Relaxed surfaces of LaThMoGe2N7 (Cmm2)

Miller indices refer to the conventional cell with roughly a = 11.3 Å, b = 11.6 Å, c = 5.3 Å. A slab's termination, or an adsorbate's site, needn't be the most stable one. Unless it was free, the lattice is the bulk crystal's, which may come from another functional.

A (131) slab (16 Ge, 8 La, 8 Mo, 56 N and 8 Th atoms), relaxed in r2SCAN with the first 37 atoms held:
96
Lattice="9.7068 0 0 -3.8072 12.0163 0 0 0 27.1592" pbc="T T F"
N 4.603 8.523 11.452
N 1.757 3.187 11.605
N -2.712 10.481 11.788
N 3.436 0.364 12.07
N -0.468 4.855 12.138
Th 0.917 0.898 12.238
Ge -0.954 6.587 12.186
N 4.604 3.287 12.52
N 6.894 6.388 12.547
Ge 5.556 9.62 12.508
La 7.199 3.448 12.614
La 2.607 7.426 12.729
Mo 3.009 11.456 12.682
Ge 4.452 1.481 13.043
Ge 0.927 4.145 13.027
N -0.054 7.786 13.158
Th -0.716 10.091 13.21
N 6.285 1.102 13.272
N 1.798 10.206 13.326
N 4.711 11.11 13.297
N 0.064 2.651 13.833
N 6.392 8.926 14.049
N 1.981 5.143 14.068
Mo 6.372 7.089 14.185
N -2.186 11.805 14.459
N 4.675 6.469 14.612
N 4.014 1.746 14.794
N 6.354 3.645 15.076
N 2.45 8.137 15.145
Th 3.835 4.179 15.245
Ge 1.964 9.869 15.192
Ge 2.574 0.886 15.514
N 7.522 6.568 15.527
La 0.41 6.73 15.62
N 0.105 9.669 15.554
Mo 0.028 2.722 15.688
La 5.525 10.708 15.735
N 1.983 9.674 5.878
N 2.44 9.741 6.869
Mo 0.485 0.712 8.312
N 0.358 2.429 8.333
N 0.99 6.464 8.587
N 4.15 7.39 8.748
N 4.783 11.857 8.73
N 6.205 1.531 9.083
N 6.302 9.058 9.238
Ge 5.786 3.214 9.359
Ge 2.652 6.666 9.396
Th 4.069 9.615 9.379
N 1.769 0.061 9.529
N -0.419 9.76 9.491
N 3.966 3.07 9.579
Mo 0.268 7.981 9.637
La -0.329 4.302 9.673
La 4.209 0.209 9.793
N 6.811 4.565 9.829
Ge -2.213 10.22 9.907
Ge 7.671 0.887 9.967
Th 6.003 6.904 10.167
N -1.145 7.06 10.407
N 1.837 8.223 10.494
N 2.93 11.408 10.818
N 3.278 5.671 10.886
N 8.626 1.878 11.142
Mo 3.421 3.832 11.152
Ge 3.817 7.414 16.042
Ge 7.37 4.731 16.062
N 1.775 2.435 16.249
N 2.875 11.025 16.191
N 8.608 1.42 16.262
N -0.5 4.424 16.319
Th 6.025 1.342 16.355
N 3.014 5.922 16.816
N 4.935 8.459 16.993
N 3.381 0.249 17.104
Mo -0.462 10.38 17.205
N 4.465 3.152 17.519
N -2.178 9.728 17.581
N 6.98 4.936 17.885
Th 6.816 7.505 17.9
N -0.568 6.914 18.141
N 5.405 11.389 18.233
Ge 8.554 1.094 18.266
N 6.768 0.839 18.431
Ge 5.321 4.425 18.373
La 3.123 10.297 18.444
N 0.642 9.808 18.494
La 2.384 2.167 18.576
Mo 2.938 6.04 18.723
Th -0.425 4.65 18.8
N -0.065 2.432 18.852
Ge -2.815 10.814 19.129
N 1.873 4.63 19.203
N 2.26 7.646 19.154
N 4.779 5.876 19.292
Ge 0.365 8.078 19.45

A (010) slab (16 Ge, 8 La, 8 Mo, 56 N and 8 Th atoms), relaxed in r2SCAN:
96
Lattice="10.6443 0 0 0 11.4264 0 0 0 27.1737" pbc="T T F"
N 5.555 4.67 7.395
N 0.233 6.756 7.395
Mo 3.988 4.416 8.306
Mo 9.31 7.011 8.306
N 2.045 4.282 8.352
N 7.367 7.144 8.352
Ge 0.688 5.433 8.697
Ge 6.01 5.994 8.697
La 7.89 0.465 9.098
La 2.568 10.961 9.098
N 9.446 5.406 9.217
N 4.124 6.02 9.217
N 9.342 2.315 9.37
N 4.019 9.112 9.37
N 4.296 3.016 9.542
N 9.618 8.41 9.542
N 4.321 0.179 10.506
Ge 10.46 1.475 10.539
N 6.585 5.589 10.463
N 1.263 5.837 10.463
Ge 5.138 9.952 10.539
N 9.643 11.248 10.506
Ge 5.107 1.803 10.676
N 6.899 1.783 10.738
N 1.577 9.643 10.738
Ge 10.429 9.624 10.676
N 1.607 1.526 10.76
Th 8.255 3.806 10.782
Th 2.932 7.62 10.782
N 6.929 9.9 10.76
Th 2.517 3.728 10.982
Th 7.839 7.698 10.982
Ge 5.568 5.58 12.035
Ge 0.246 5.847 12.035
N 9.627 2.2 12.21
N 3.775 5.644 12.171
N 9.098 5.783 12.171
N 4.305 9.226 12.21
N 4.194 2.313 12.287
N 9.516 9.113 12.287
La 2.692 0.033 12.644
La 8.014 11.393 12.644
N 1.03 4.315 12.919
N 6.352 7.111 12.919
N 6.476 4.203 12.961
N 1.154 7.223 12.961
Mo 0.029 2.848 13.553
Mo 5.351 2.865 13.621
Mo 0.029 8.561 13.621
Mo 5.351 8.578 13.553
N 1.154 1.51 14.213
N 6.476 9.917 14.213
N 6.352 1.398 14.255
N 1.03 10.029 14.255
La 2.692 5.746 14.53
La 8.014 5.68 14.53
N 9.516 3.4 14.887
N 4.194 8.026 14.887
N 9.098 0.069 15.002
N 4.305 3.513 14.964
N 9.627 7.914 14.964
N 3.775 11.357 15.002
Ge 0.246 0.133 15.139
Ge 5.568 11.293 15.139
Th 7.839 1.985 16.192
Th 2.517 9.442 16.192
Th 2.932 1.907 16.392
N 1.577 3.93 16.435
N 6.929 4.187 16.414
N 1.607 7.24 16.414
N 6.899 7.496 16.435
Th 8.255 9.519 16.392
Ge 10.429 3.91 16.497
Ge 5.107 7.516 16.497
Ge 5.138 4.239 16.635
Ge 10.46 7.188 16.635
N 1.263 0.124 16.71
N 9.643 5.535 16.667
N 4.321 5.892 16.667
N 6.585 11.302 16.71
N 9.618 2.697 17.631
N 4.296 8.729 17.631
N 4.019 3.398 17.804
N 9.342 8.028 17.804
N 4.124 0.307 17.957
N 9.446 11.119 17.957
La 2.568 5.248 18.075
La 7.89 6.178 18.075
Ge 6.01 0.281 18.477
Ge 0.688 11.146 18.477
N 7.367 1.431 18.821
N 2.045 9.996 18.821
Mo 9.31 1.297 18.868
Mo 3.988 10.129 18.868
N 0.233 1.043 19.778
N 5.555 10.383 19.778

A (221) slab (16 Ge, 8 La, 8 Mo, 56 N and 8 Th atoms), relaxed in r2SCAN with the first 38 atoms held:
96
Lattice="8.1177 0 0 0.0759 13.3863 0 0 0 28.2868" pbc="T T F"
Th 5.472 12.99 11.773
N 3.46 10.81 11.88
N 3.012 0.508 12.165
N 2.808 7.851 12.232
Mo 0.038 2.455 12.299
Mo 4.135 9.148 12.299
N 6.977 11.204 12.322
N 6.821 3.721 12.399
N 7.409 0.803 12.699
Th 2.797 5.426 12.915
La 1.389 12.039 12.867
N 4.097 3.313 12.953
Ge 1.2 8.354 13.12
Ge 2.974 1.913 13.284
N 1.373 2.887 13.493
N 5.182 6.043 13.683
N 0.784 6.636 13.827
N 4.81 9.184 14.012
N 1.292 9.714 14.275
N 5.462 12.973 14.293
Ge 6.993 0.576 14.543
Ge 5.219 7.494 14.742
La 6.88 10.461 14.936
N 0.076 12.616 14.943
Th 5.396 3.835 15.001
N 3.384 1.656 15.107
N 3.012 4.74 15.393
N 6.901 2.049 15.549
Mo 0.038 6.687 15.526
N 2.808 12.083 15.46
Mo 4.135 13.38 15.526
N 6.821 7.953 15.626
N 7.409 5.035 15.926
La 1.313 2.884 16.094
Th 2.797 9.658 16.142
N 4.097 7.545 16.18
Ge 1.2 12.586 16.348
Ge 2.974 6.145 16.511
N 5.576 4.324 7.928
N 0.893 0.349 8.176
Ge 7.035 5.333 8.322
N 0.173 4.1 8.382
Ge 5.763 11.818 8.563
La 6.99 2.032 8.748
N 3.652 6.555 8.697
Th 5.22 8.398 8.839
N 7.131 6.977 8.945
Mo 0.251 12.352 9.02
Mo 4.187 4.87 9.065
N 3.23 9.479 9.149
N 2.908 3.496 9.172
N 6.864 10.326 9.267
N 4.287 12.405 9.601
La 1.531 7.633 9.721
N 6.934 13.149 9.734
Ge 1.285 4.101 9.815
Th 2.786 1.111 9.853
Ge 3.124 11.029 10.042
N 1.521 11.971 10.287
N 5.118 1.846 10.428
N 0.727 2.388 10.539
N 4.895 5.01 10.798
N 1.318 5.465 10.991
N 5.525 8.603 11.148
Ge 7.066 9.843 11.158
Ge 5.2 3.309 11.509
N 0.171 8.505 11.56
La 6.898 6.266 11.875
N 1.409 7.23 16.624
N 5.102 10.265 16.951
N 4.825 0.003 17.148
N 0.869 10.873 17.078
N 1.149 0.624 17.447
N 5.444 3.857 17.46
Ge 7.021 4.785 17.774
Ge 5.125 11.746 18.047
La 6.723 1.454 18.159
N 0.161 3.552 18.246
Th 5.477 8.102 18.162
N 3.215 5.856 18.329
N 7.028 6.46 18.425
N 6.802 12.12 18.723
N 2.997 8.903 18.772
Mo 8.062 10.814 18.766
Mo 4.18 4.269 18.94
N 7.454 9.144 19.027
La 1.112 7.158 19.064
N 3.982 2.035 19.284
N 3.83 11.922 19.324
Ge 2.787 10.501 19.488
Th 1.925 0.342 19.575
N 2.994 2.692 19.578
N 1.25 11.33 20.044
N 0.145 1.49 20.119
Ge 0.39 3.311 20.147
N 5.022 4.701 20.307

A (110) slab (8 Ge, 4 La, 4 Mo, 28 N and 4 Th atoms), relaxed in r2SCAN with the first 19 atoms held:
48
Lattice="5.3221 0 0 0 8.1177 0 0 0 30.4769" pbc="T T F"
Ge 5.181 1.049 12.064
N 4.243 2.656 12.465
Mo 5.315 3.983 13.199
N 4.353 8.042 13.199
N 4.243 5.31 13.932
Ge 5.181 6.917 14.334
N 1.641 6.825 14.427
La 2.635 1.237 14.5
N 1.06 3.308 14.54
Th 2.728 5.32 15.946
N 4.243 7.334 15.937
Ge 0.159 2.898 16.145
N 3.685 2.936 16.182
N 1.06 1.297 16.57
N 1.072 4.021 17.257
Mo 5.315 8.08 17.257
N 1.06 6.745 17.945
N 3.685 5.106 18.332
Ge 0.159 5.143 18.369
N 4.39 7.181 7.863
N 3.76 3.308 8.026
Ge 0.087 2.794 8.22
Th 2.921 5.452 8.277
N 1.033 1.281 8.371
N 1.155 3.971 9.094
Mo 0.045 7.989 9.092
N 1.233 6.674 9.803
Ge 0.292 5.111 10.28
N 3.809 5.144 10.32
N 4.25 0.644 10.427
Th 2.711 2.549 10.526
N 1.14 4.577 11.837
N 1.637 1.129 11.948
La 2.634 6.723 12.035
N 4.228 0.66 18.566
Th 2.664 2.769 18.633
N 1.133 4.606 19.911
N 1.521 1.274 20.048
La 2.645 6.692 20.109
Ge 5.061 1.159 20.209
N 4.076 2.723 20.556
Mo 5.286 4.009 21.319
N 4.247 0.069 21.411
N 4.319 5.473 21.931
Ge 5.286 6.956 22.221
La 2.417 1.468 22.323
N 1.64 7.336 22.399
N 0.846 3.262 22.612

A (311) slab (16 Ge, 8 La, 8 Mo, 56 N and 8 Th atoms), relaxed in r2SCAN with the first 37 atoms held:
96
Lattice="9.7068 0 0 3.9341 12.0778 0 0 0 27.1123" pbc="T T F"
Th 5.935 2.431 11.465
Mo 10.251 10.425 11.468
Ge 8.844 0.219 11.634
N 10.274 3.479 11.573
Th 10.55 6.435 11.555
N 8.036 6.561 11.659
La 4.309 9.006 11.937
Ge 2.4 3.286 11.971
N 2.839 5.055 12.074
N 6.97 9.467 12.256
N 4.465 11.478 12.423
N 7.79 1.348 12.533
N 5.123 6.616 12.563
Mo 6.825 6.034 12.964
N 6.788 4.181 13.064
N 12.02 7.836 13.147
N 10.23 10.459 13.31
N 5.096 2.012 13.803
N 2.249 2.931 13.817
N 10.205 5.51 13.94
N 6.81 12.026 13.912
La 9.36 3.04 13.97
Ge 11.067 8.988 14.143
Ge 4.952 11.684 14.143
Mo 3.398 1.643 14.459
Th 3.017 5.727 14.456
Th 7.632 9.73 14.547
Ge 5.926 3.515 14.625
N 7.355 6.775 14.565
N 5.118 9.857 14.65
La 7.164 0.224 14.928
Ge 9.189 6.582 14.962
N 9.627 8.35 15.066
N 9.824 0.685 15.248
N 7.32 2.696 15.415
N 4.872 4.643 15.524
N 11.912 9.911 15.554
Ge 10.56 5.094 7.874
N 2.782 5.473 7.944
N 5.272 7.243 7.924
N 12.165 8.597 7.977
Ge 7.407 2.163 8.123
La 9.766 8.485 8.306
N 10.315 10.869 8.335
Mo 3.43 7.091 8.442
N 3.453 0.511 8.633
Th 12.592 10.879 8.638
N 1.207 3.257 8.684
Th 3.571 2.805 8.761
Ge 5.814 8.712 8.815
Ge 5.192 0.046 8.934
N 5.858 1.797 9.045
La 7.256 5.666 9.262
N 9.887 6.197 9.303
N 7.464 8.271 9.345
N 8.047 3.373 9.487
N 4.935 10.049 9.535
N 9.6 0.833 9.997
Mo 9.726 2.724 9.954
N 5.26 4.494 10.211
N 3.433 7.149 10.333
La 6.537 11.803 10.845
N 9.725 8.718 10.901
N 12.017 10.696 10.898
N 9.161 11.771 10.882
N 3.392 2.19 10.968
Ge 4.255 5.695 11.135
Ge 7.883 8.411 11.144
Mo 3.877 9.29 15.991
N 8.887 11.021 16.106
N 3.663 7.447 16.221
N 3.26 1.627 16.317
N 2.023 4.947 16.48
N 8.977 5.995 16.686
La 6.35 6.226 17.04
Ge 4.125 0.149 17.204
Ge 7.843 2.936 17.254
Th 0.737 0.998 17.367
N 7.363 8.693 17.38
Th 9.797 8.963 17.442
Mo 10.349 5.166 17.516
N 9.715 3.298 17.628
N 4.396 10.004 17.594
N 8.118 1.057 17.698
Ge 6.213 9.947 17.843
La 4.462 3.512 17.856
Ge 3.073 6.665 17.877
N 6.693 4.06 17.991
N 6.534 11.672 18.086
N 5.178 1.071 18.388
N 11.044 6.904 18.383
N 4.421 5.788 18.524
Mo 6.775 0.253 18.749
N 10.64 10.562 18.772
N 2.723 3.391 20.35
N 2.283 3.532 21.34

A (021) slab (12 Ge, 6 La, 6 Mo, 42 N and 6 Th atoms), relaxed in r2SCAN with the first 29 atoms held:
72
Lattice="9.7068 0 0 -2.9816 9.2376 0 0 0 27.2321" pbc="T T F"
Ge -0.581 7.49 11.497
N 2.249 0.13 11.59
N 7.292 7.058 11.59
La 9.36 0.252 11.731
N 7.32 1.738 11.74
Ge 5.926 0.777 12.348
Ge 7.806 3.36 12.348
N 2.25 5.429 12.285
N -0.042 3.054 12.625
N 3.806 8.339 12.625
La 4.246 3.976 13.135
N -0.143 7.171 13.239
Ge 1.296 6.123 13.64
N 4.872 1.382 13.658
N 6.906 4.177 13.658
N -2.483 8.875 14.124
Mo 0.48 3.184 14.402
Mo 3.843 7.802 14.402
Th 3.017 0.088 14.457
Th 7.569 6.34 14.457
N 2.177 2.458 14.604
N 5.054 6.41 14.604
N 0.46 4.965 14.871
N 2.142 7.275 14.871
Ge 9.189 0.377 15.408
N -0.669 2.255 15.501
N 4.374 9.182 15.501
La 6.442 2.377 15.642
N 4.402 3.862 15.651
N -2.521 8.903 7.492
La -0.526 7.45 8.121
Ge 1.006 1.098 8.46
Ge 5.989 7.943 8.46
N 2.753 0.612 8.685
N 5.304 3.206 8.724
N 6.988 6.43 8.685
La 6.995 1.974 9.314
N 2.6 5.174 9.301
N 0.072 2.17 9.466
N 4.682 8.502 9.466
Ge 4.064 4.108 9.571
N 0.381 6.79 10.122
Mo 3.367 1.068 10.443
Mo 6.743 5.705 10.443
Th 0.91 4.183 10.62
Th 3.024 7.087 10.62
N 5.067 0.373 10.685
N 7.927 4.301 10.685
N 3.18 2.851 10.847
N 4.989 5.336 10.847
N -0.742 7.607 16.134
Ge 3.071 2.843 16.276
Ge 4.963 5.442 16.276
N 3.971 1.227 16.469
N 6.778 5.082 16.469
N 9.581 0.092 17.153
La 1.336 6.094 17.155
N 1.812 3.527 17.317
N 3.925 6.43 17.317
Ge -1.647 8.266 17.609
Th 0.112 2.419 18.076
Th 4.457 8.388 18.076
N 7.437 1.653 18.21
Mo 3.965 0.555 18.294
N -0.564 4.718 18.267
Mo 7.415 5.294 18.294
N 2.062 8.325 18.267
N 2.183 0.294 18.666
N 7.116 7.07 18.666
Ge 6.196 2.556 19.146
N 4.603 1.849 19.438
N 6.38 4.289 19.438
